Relaxed structures from a DFT study of gaseous HfCl3(OSiH3); name: trichloro(siloxo)hafnium

They can include metastable forms and fragments. An ion may have rearranged or come apart. Learned potentials proposed many of the starting structures.

The neutral form of HfCl3(OSiH3) (3 Cl, 3 H, 1 Hf, 1 O and 1 Si atoms, singlet), relaxed in ωB97X-D3(BJ):
9
pbc="F F F"
Hf -0.608 0.188 1.577
Cl 1.217 0.454 3.004
Cl -1.986 2.068 1.66
Cl -1.808 -1.73 2.144
Si 0.653 -0.201 -1.718
O 0.046 -0.012 -0.194
H 0.137 0.89 -2.576
H 2.131 -0.143 -1.653
H 0.218 -1.514 -2.245

The cation of HfCl3(OSiH3) (3 Cl, 3 H, 1 Hf, 1 O and 1 Si atoms, charge +1, doublet), relaxed in ωB97X-D3(BJ):
9
pbc="F F F"
Hf -0.075 0.241 1.82
Cl 2.061 0.128 2.649
Cl -1.071 2.272 2.203
Cl -1.37 -1.518 2.526
Si 0.275 -0.092 -1.737
O 0.084 0.054 -0.195
H -1.087 -0.099 -2.534
H 1.417 0.492 -2.436
H -0.235 -1.478 -2.296

The anion of HfCl3(OSiH3) (3 Cl, 3 H, 1 Hf, 1 O and 1 Si atoms, charge -1, doublet), relaxed in ωB97X-D3(BJ):
9
pbc="F F F"
Hf -0.685 0.194 1.549
Cl 1.461 1.25 1.995
Cl -1.98 1.796 2.855
Cl -2.153 -1.696 1.956
Si 0.671 -0.306 -1.658
O -0.162 -0.358 -0.283
H 0.32 0.893 -2.477
H 2.143 -0.271 -1.432
H 0.385 -1.502 -2.504

The neutral form of HfCl2(OSiH3) (2 Cl, 3 H, 1 Hf, 1 O and 1 Si atoms, doublet), relaxed in ωB97X-D3(BJ):
8
pbc="F F F"
Hf -1.396 -0.137 1.321
Cl -3.571 0.455 0.68
Cl -0.819 -0.878 3.469
Si 1.184 0.114 -1.12
O -0.007 0.006 0.014
H 0.603 -0.122 -2.462
H 1.784 1.468 -1.065
H 2.221 -0.906 -0.837

The cation of HfCl2(OSiH3) (2 Cl, 3 H, 1 Hf, 1 O and 1 Si atoms, charge +1, singlet), relaxed in ωB97X-D3(BJ):
8
pbc="F F F"
Hf -1.029 -0.759 1.527
Cl -2.959 -1.504 0.578
Cl -1.364 1.034 2.887
Si 1.128 0.286 -1.08
O 0.199 -0.335 0.22
H 0.245 0.237 -2.257
H 1.494 1.657 -0.688
H 2.288 -0.615 -1.188

The anion of HfCl2(OSiH3) (2 Cl, 3 H, 1 Hf, 1 O and 1 Si atoms, charge -1, singlet), relaxed in ωB97X-D3(BJ):
8
pbc="F F F"
Hf -1.305 0.008 1.305
Cl -3.552 0.141 0.479
Cl -0.507 -0.85 3.396
Si 1.056 0.121 -1.026
O 0.075 0.728 0.116
H 0.33 -0.408 -2.214
H 1.945 1.216 -1.526
H 1.957 -0.955 -0.529
